Relaxed surfaces of MgMoBe2O6 (R-3)

Miller indices refer to the conventional cell with roughly a = 4.8 Å, c = 13.9 Å. A slab's termination, or an adsorbate's site, needn't be the most stable one. Unless it was free, the lattice is the bulk crystal's, which may come from another functional.

A (01-12) slab (6 Be, 3 Mg, 3 Mo and 18 O atoms), relaxed in r2SCAN+rVV10:
30
Lattice="4.8085 0 0 0 5.4348 0 0 0 25.3073" pbc="T T F"
O 1.433 3.884 7.513
Be 0.081 4.13 8.278
O 3.65 5.185 8.257
O 4.044 2.789 8.453
Mo 2.545 3.808 8.915
Mg 0.039 1.156 9.208
O 1.798 2.106 9.575
O 0.815 4.703 9.68
O 3.2 4.209 10.737
Be 2.415 1.487 10.845
Be 4.764 4.194 10.875
O 3.955 1.454 10.977
O 1.552 0.877 11.988
O 0.673 3.448 12.029
Mo 0 1.771 12.654
Mg 2.404 4.488 12.654
O 4.136 0.093 13.278
O 3.257 2.664 13.32
O 0.853 2.087 14.33
Be 0.044 4.782 14.432
Be 2.394 2.055 14.462
O 1.608 4.767 14.57
O 3.993 4.273 15.627
O 3.01 1.435 15.732
Mg 4.77 2.385 16.099
Mo 2.263 5.168 16.392
O 0.764 0.753 16.854
Be 4.728 4.846 17.029
O 1.159 3.79 17.05
O 3.376 5.092 17.795

A (10-14) slab (8 Be, 4 Mg, 4 Mo and 24 O atoms), relaxed in r2SCAN+rVV10:
40
Lattice="4.8085 0 0 0 7.2566 0 0 0 26.1235" pbc="T T F"
O 3.6 0.098 6.927
Mo 2.985 0.449 8.44
O 1.172 1.197 8.379
O 3.487 2.353 8.647
O 1.917 6.125 8.8
Be 0.221 2.31 8.917
Mg 2.465 4.164 9.187
Be 0.918 7.21 9.504
O 4.184 7.107 9.722
O 0.747 3.416 9.84
O 1.627 0.541 10.831
O 3.27 4.57 10.913
Be 2.327 1.698 11.517
O 3.876 1.977 11.579
Mo 0 3.662 11.662
O 0.849 5.352 11.739
Be 2.384 5.624 11.662
Mg 4.781 0.075 11.885
O 1.517 2.774 12.364
O 3.104 6.517 12.723
O 4.109 3.926 13.401
O 0.887 0.412 13.759
Mg 2.432 3.111 14.239
O 1.556 5.091 14.385
O 3.337 1.209 14.544
Be 0.021 4.819 14.462
Mo 2.404 6.781 14.462
Be 0.077 1.488 14.606
O 3.943 5.873 15.21
O 0.777 2.645 15.293
O 1.657 7.027 16.283
O 3.029 3.336 16.402
Be 1.486 3.233 16.62
Mg 4.748 6.279 16.936
Be 2.183 0.876 17.206
O 0.487 4.318 17.324
O 3.726 0.834 17.476
O 1.232 1.989 17.744
Mo 4.228 2.737 17.684
O 3.613 3.088 19.197

A (01-12) slab (10 Be, 5 Mg, 5 Mo and 30 O atoms), relaxed in r2SCAN+rVV10 with the first 18 atoms held:
50
Lattice="4.8085 0 0 0 5.4348 0 0 0 32.4673" pbc="T T F"
O 4.11 0.1 13.278
O 3.255 2.685 13.302
O 0.855 2.067 14.342
Be 2.404 2.055 14.437
Be 0 4.794 14.45
O 1.549 4.782 14.546
O 3.103 1.314 15.609
O 3.957 4.164 15.585
Mg 0 2.361 16.234
Mo 2.404 5.078 16.234
O 0.851 0.558 16.882
O 1.706 3.407 16.858
O 3.259 5.375 17.922
Be 2.404 2.666 18.03
Be 0 5.363 18.017
O 3.954 2.654 18.126
O 1.553 2.037 19.165
O 0.698 4.622 19.189
O 1.432 3.873 7.5
O 3.65 5.178 8.246
Be 0.082 4.123 8.268
O 4.046 2.78 8.444
Mo 2.546 3.799 8.9
Mg 0.038 1.149 9.211
O 1.802 2.1 9.57
O 0.816 4.693 9.669
O 3.201 4.203 10.722
Be 2.421 1.488 10.843
Be 4.764 4.182 10.863
O 3.959 1.449 10.981
O 1.55 0.879 11.983
O 0.669 3.447 12.025
Mg 2.394 4.487 12.608
Mo 0.003 1.771 12.667
Mo 4.806 2.95 19.8
Mg 2.415 0.234 19.859
O 4.14 1.275 20.442
O 3.259 3.842 20.485
O 0.849 3.272 21.487
Be 0.045 0.539 21.605
Be 2.388 3.234 21.624
O 1.607 0.518 21.746
O 3.993 0.028 22.798
O 3.007 2.622 22.898
Mg 4.77 3.572 23.256
Mo 2.263 0.923 23.568
O 0.762 1.942 24.023
Be 4.727 0.598 24.199
O 1.158 4.978 24.221
O 3.376 0.849 24.967
